Relaxed crystal structures

Mg3ZnS4 (I-42m), relaxed in HSEsol:
{"group": "I-42m", "cell": {"a": 5.572, "c": 11.125}, "sites": [["Zn", "2a", 0, 0, 0], ["Mg", "2b", 0, 0, 0.5], ["Mg", "4d", 0, 0.5, 0.25], ["S", "8i", 0.2422, 0.2422, 0.1218]]}

Mg15ZnS16 (I-43m), relaxed in r2SCAN:
{"group": "I-43m", "cell": {"a": 11.29}, "sites": [["Zn", "2a", 0, 0, 0], ["Mg", "6b", 0, 0.5, 0.5], ["Mg", "24g", 0.2486, 0.2486, -0.0005], ["S", "8c", 0.1209, 0.1209, 0.1209], ["S", "24g", 0.3742, 0.3742, 0.1245]]}

Mg26ZnS27 (F-43m), relaxed in r2SCAN:
{"group": "F-43m", "cell": {"a": 16.957}, "sites": [["Zn", "4a", 0, 0, 0], ["Mg", "48h", 0.1659, 0.1659, -0.0001], ["Mg", "24f", 0.3334, 0, 0], ["Mg", "16e", 0.3333, 0.3333, 0.3333], ["Mg", "16e", 0.6667, 0.6667, 0.6667], ["S", "16e", 0.0806, 0.0806, 0.0806], ["S", "24g", 0.083, 0.25, 0.25], ["S", "48h", 0.0833, 0.0833, 0.75], ["S", "16e", 0.4166, 0.4166, 0.4166], ["S", "4d", 0.75, 0.75, 0.75]]}

Mg15ZnS16 (P-42m), relaxed in r2SCAN:
{"group": "P-42m", "cell": {"a": 11.29, "c": 5.645}, "sites": [["Zn", "1a", 0, 0, 0], ["Mg", "1d", 0.5, 0.5, 0], ["Mg", "2e", 0.5, 0, 0], ["Mg", "4n", 0.2482, 0.2482, -0.0011], ["Mg", "4k", 0.2468, 0, 0.5], ["Mg", "4j", 0.2497, 0.5, 0.5], ["S", "4n", 0.1207, 0.1207, 0.2416], ["S", "4n", 0.3741, 0.3741, 0.249], ["S", "8o", 0.3741, 0.1244, 0.7483]]}

Mg15ZnS16 (Cmm2), relaxed in r2SCAN:
{"group": "Cmm2", "cell": {"a": 15.963, "b": 15.966, "c": 11.292}, "sites": [["Zn", "4d", 0.1232, 0, 0.1255], ["Mg", "4d", 0.3733, 0, 0.1252], ["Mg", "8f", 0.125, 0.2484, 0.1247], ["Mg", "4e", 0, 0.123, 0.3718], ["Mg", "4e", 0, 0.3747, 0.3746], ["Mg", "8f", 0.2494, 0.1242, 0.3732], ["Mg", "4d", 0.1248, 0, 0.6252], ["Mg", "4d", 0.3749, 0, 0.6252], ["Mg", "8f", 0.125, 0.2499, 0.6248], ["Mg", "4e", 0, 0.1237, 0.8783], ["Mg", "4e", 0, 0.3751, 0.8753], ["Mg", "8f", 0.2488, 0.1244, 0.8767], ["S", "2a", 0, 0, 0.0086], ["S", "2b", 0, 0.5, 0.0011], ["S", "4c", 0.25, 0.25, 0.0001], ["S", "4d", 0.2447, 0, 0.0046], ["S", "4e", 0, 0.25, 0.0001], ["S", "8f", 0.1249, 0.1209, 0.2458], ["S", "8f", 0.1251, 0.3741, 0.2493], ["S", "2a", 0, 0, 0.5], ["S", "2b", 0, 0.5, 0.4998], ["S", "4c", 0.25, 0.25, 0.4982], ["S", "4d", 0.2499, 0, 0.4999], ["S", "4e", 0, 0.2487, 0.4982], ["S", "8f", 0.1242, 0.1248, 0.7508], ["S", "8f", 0.1257, 0.3751, 0.7509]]}

Mg15ZnS16 (Im-3m), relaxed in r2SCAN:
{"group": "Im-3m", "cell": {"a": 10.39}, "sites": [["Zn", "2a", 0, 0, 0], ["Mg", "6b", 0, 0.5, 0.5], ["Mg", "24h", 0, 0.2495, 0.2495], ["S", "12e", 0.2472, 0, 0], ["S", "12d", 0.25, 0, 0.5], ["S", "8c", 0.25, 0.25, 0.25]]}

MgS (Fm-3m), relaxed in HSEsol:
{"group": "Fm-3m", "cell": {"a": 5.166}, "sites": [["Mg", "4a", 0, 0, 0], ["S", "4b", 0.5, 0.5, 0.5]]}
